Relaxed structures from a DFT study of a free-standing 0.21 nm thick (100) film of Cu3Al (Pmmn); with the a axis shorter than b, 1 atomic layer

They can include metastable forms, forms that only their symmetry keeps from distorting, and reference structures, such as a clean host or a free molecule. Many lattices were held, and may come from another functional.

A bulk crystal (Cu3Al), relaxed in r2SCAN with the lattice free:
{"group": "Pmmn", "origin": 2, "cell": {"a": 4.188, "b": 5.137, "c": 4.472}, "sites": [["Al", "2a", 0.25, 0.25, 0.3351], ["Cu", "2b", 0.25, 0.75, 0.3329], ["Cu", "4e", 0.25, 0.5007, 0.8358]]}

A bulk crystal (Cu3Al), relaxed in PBEsol with the lattice free:
{"group": "Pmmn", "origin": 2, "cell": {"a": 4.177, "b": 5.124, "c": 4.468}, "sites": [["Al", "2a", 0.25, 0.25, 0.3352], ["Cu", "2b", 0.25, 0.75, 0.3323], ["Cu", "4e", 0.25, 0.5009, 0.8359]]}

A bulk crystal (Cu3Al), relaxed in RPBE with the lattice free:
{"group": "Pmmn", "origin": 2, "cell": {"a": 4.278, "b": 5.253, "c": 4.586}, "sites": [["Al", "2a", 0.25, 0.25, 0.3348], ["Cu", "2b", 0.25, 0.75, 0.3342], ["Cu", "4e", 0.25, 0.5008, 0.8353]]}

A film (1 Al and 3 Cu atoms), relaxed in PBEsol:
4
Lattice="4.4724 0 0 0 5.1371 0 0 0 15" pbc="T T F"
Al 2.973 0 7.5
Cu 0.738 1.298 7.5
Cu 2.976 2.569 7.5
Cu 0.738 3.839 7.5

A film (1 Al and 3 Cu atoms), relaxed in r2SCAN:
4
Lattice="4.4724 0 0 0 5.1371 0 0 0 15" pbc="T T F"
Al 2.975 0 7.5
Cu 0.738 1.288 7.5
Cu 2.975 2.569 7.5
Cu 0.738 3.849 7.5
